Relaxed structures from a DFT study of bis(bis(trimethylsilyl)amido)germanium adsorbed on bare Cu(111)

They can include metastable forms and reference structures, such as a clean host or a free molecule. Learned potentials proposed many of the starting structures, and made any amorphous part.

The free adsorbate (C12GeH36N2Si4), relaxed in rev-vdW-DF2:
55
C12GeH36N2Si4
Ge 1.546 -0.109 -0.231
C -2.729 -1.693 0.123
Si -0.965 -1.921 0.745
C -0.785 -3.737 1.227
C -0.724 -0.96 2.344
N 0.244 -1.485 -0.456
Si 0.657 -2.582 -1.776
C 1.517 -1.621 -3.151
C -0.893 -3.336 -2.532
C 1.826 -3.95 -1.228
H -2.955 -2.396 -0.692
H -2.929 -0.679 -0.248
H -3.44 -1.895 0.941
H -1.533 -3.976 2.001
H 0.21 -3.941 1.651
H -0.947 -4.431 0.39
H -1.477 -1.294 3.075
H 0.268 -1.168 2.778
H -0.817 0.126 2.223
H 0.89 -0.797 -3.527
H 1.714 -2.299 -3.998
H 2.485 -1.2 -2.842
H -1.447 -3.983 -1.838
H -0.606 -3.952 -3.4
H -1.58 -2.554 -2.891
H 1.372 -4.614 -0.48
H 2.13 -4.569 -2.088
H 2.74 -3.523 -0.786
C 2.571 1.329 2.544
Si 1.491 2.429 1.459
C 0.345 3.373 2.614
C 2.63 3.634 0.569
N 0.567 1.428 0.335
Si -0.864 2.052 -0.475
C -2.387 2.057 0.636
C -0.583 3.835 -1.024
C -1.231 1.099 -2.055
H 3.097 1.955 3.283
H 1.972 0.593 3.102
H 3.339 0.784 1.976
H -0.291 4.104 2.096
H 0.952 3.926 3.349
H -0.311 2.686 3.172
H 2.075 4.37 -0.03
H 3.309 3.094 -0.109
H 3.25 4.187 1.292
H -2.609 1.074 1.07
H -2.269 2.769 1.466
H -3.269 2.372 0.053
H -0.399 4.527 -0.191
H 0.266 3.909 -1.721
H -1.482 4.191 -1.554
H -0.389 1.177 -2.762
H -2.111 1.549 -2.543
H -1.434 0.035 -1.889

The free adsorbate (C12GeH36N2Si4), relaxed in vdW-DF2:
55
C12GeH36N2Si4
Ge 1.574 -0.113 -0.228
C -2.739 -1.736 0.147
Si -0.958 -1.975 0.762
C -0.785 -3.806 1.251
C -0.717 -1.003 2.373
N 0.256 -1.54 -0.455
Si 0.65 -2.629 -1.806
C 1.505 -1.656 -3.198
C -0.917 -3.387 -2.56
C 1.831 -4.017 -1.282
H -2.976 -2.43 -0.663
H -2.931 -0.726 -0.218
H -3.443 -1.931 0.963
H -1.52 -4.039 2.029
H 0.207 -4.017 1.659
H -0.96 -4.495 0.422
H -1.446 -1.358 3.108
H 0.279 -1.177 2.795
H -0.848 0.072 2.259
H 0.884 -0.831 -3.559
H 1.687 -2.325 -4.045
H 2.473 -1.245 -2.9
H -1.457 -4.039 -1.87
H -0.64 -3.989 -3.431
H -1.609 -2.612 -2.9
H 1.389 -4.677 -0.532
H 2.113 -4.632 -2.143
H 2.751 -3.603 -0.857
C 2.573 1.374 2.6
Si 1.5 2.479 1.487
C 0.339 3.44 2.638
C 2.662 3.695 0.61
N 0.587 1.478 0.333
Si -0.856 2.099 -0.491
C -2.397 2.099 0.619
C -0.581 3.896 -1.053
C -1.229 1.134 -2.081
H 3.083 1.997 3.342
H 1.973 0.639 3.144
H 3.348 0.835 2.048
H -0.28 4.173 2.116
H 0.937 3.983 3.377
H -0.327 2.766 3.184
H 2.12 4.421 0.001
H 3.354 3.162 -0.049
H 3.261 4.251 1.338
H -2.612 1.119 1.049
H -2.29 2.805 1.446
H -3.273 2.403 0.038
H -0.411 4.589 -0.225
H 0.27 3.975 -1.735
H -1.469 4.243 -1.59
H -0.384 1.176 -2.776
H -2.084 1.6 -2.58
H -1.468 0.085 -1.91
